Relaxed structures from a DFT study of the etch step (*Si)2(*SiH)SiBr + HCl(g) → (*Si)2SiBrCl + *SiH2 (HCl breaking the Si-Si dimer bond) on Si(100)-(2×1), with one H on each dimer atom

They can include metastable forms, forms that only their symmetry keeps from distorting, and reference structures, such as a clean host or a free molecule. Many lattices were held, and may come from another functional. Learned potentials proposed many of the starting structures, and made any amorphous part.

A slab (1 Br, 1 Cl, 24 H and 56 Si atoms), relaxed in r2SCAN+rVV10 with the first 32 atoms held:
82
Lattice="10.8715 0 0 0 10.8715 0 0 0 25" pbc="T T F"
H 0.806 0.806 6.005
H 6.239 0.804 6
H 1.912 1.912 6.005
H 7.35 1.914 6
H 3.524 3.524 6.005
H 8.957 3.522 6
H 4.63 4.63 6.005
H 10.068 4.632 6
H 0.804 6.239 6
H 6.242 6.242 6.005
H 7.348 7.348 6.005
H 1.914 7.35 6
H 3.522 8.957 6
H 8.959 8.959 6.005
H 4.632 10.068 6
H 10.066 10.066 6.005
Si 0 0 6.928
Si 5.436 0 6.928
Si 2.718 2.718 6.928
Si 8.154 2.718 6.928
Si 0 5.436 6.928
Si 5.436 5.436 6.928
Si 2.718 8.154 6.928
Si 8.154 8.154 6.928
Si 4.077 1.359 8.287
Si 9.513 1.359 8.287
Si 1.359 4.077 8.287
Si 6.795 4.077 8.287
Si 4.077 6.795 8.287
Si 9.513 6.795 8.287
Si 1.359 9.513 8.287
Si 6.795 9.513 8.287
Si 8.128 0.025 9.644
Si 0.003 2.735 9.643
Si 5.46 2.693 9.643
Si 8.161 5.421 9.636
Si 2.692 5.462 9.648
Si 0.02 8.133 9.641
Si 5.419 8.15 9.643
Si 2.732 10.864 9.635
Si 4.077 4.078 10.919
Si 9.509 9.513 10.916
Si 1.394 1.38 10.958
Si 9.529 4.095 11.027
Si 6.772 6.759 10.959
Si 4.06 9.497 11.026
Si 6.792 1.362 11.088
Si 1.352 6.802 11.085
Si 0.008 0.008 12.224
Si 8.144 8.144 12.226
Si 2.769 2.753 12.301
Si 5.401 5.384 12.304
Si 8.193 2.764 12.423
Si 5.391 10.831 12.422
Si 10.836 5.454 12.466
Si 2.699 8.19 12.464
Si 9.591 1.316 13.673
Si 4.025 1.375 13.742
Si 1.373 4.012 13.717
Si 6.774 4.125 13.746
Si 4.138 6.783 13.717
Si 9.42 6.891 13.744
Si 6.836 9.433 13.676
Si 1.258 9.602 13.743
H 6.853 1.296 14.681
Si 5.811 2.336 14.93
Si 10.278 8.744 14.927
Si 8.599 10.425 14.858
Si 2.201 0.509 14.963
Si 0.489 2.209 14.951
Si 2.759 5.392 15.002
Si 7.641 5.949 14.966
Si 5.942 7.662 14.952
H 0.094 2.593 16.337
Cl 3.879 4.29 16.35
H 5.556 8.057 16.336
H 8.243 10.785 16.262
H 2.56 0.131 16.36
H 5.745 2.402 16.409
H 8.017 5.593 16.365
Br 1.517 6.611 16.396
H 10.489 8.533 16.382
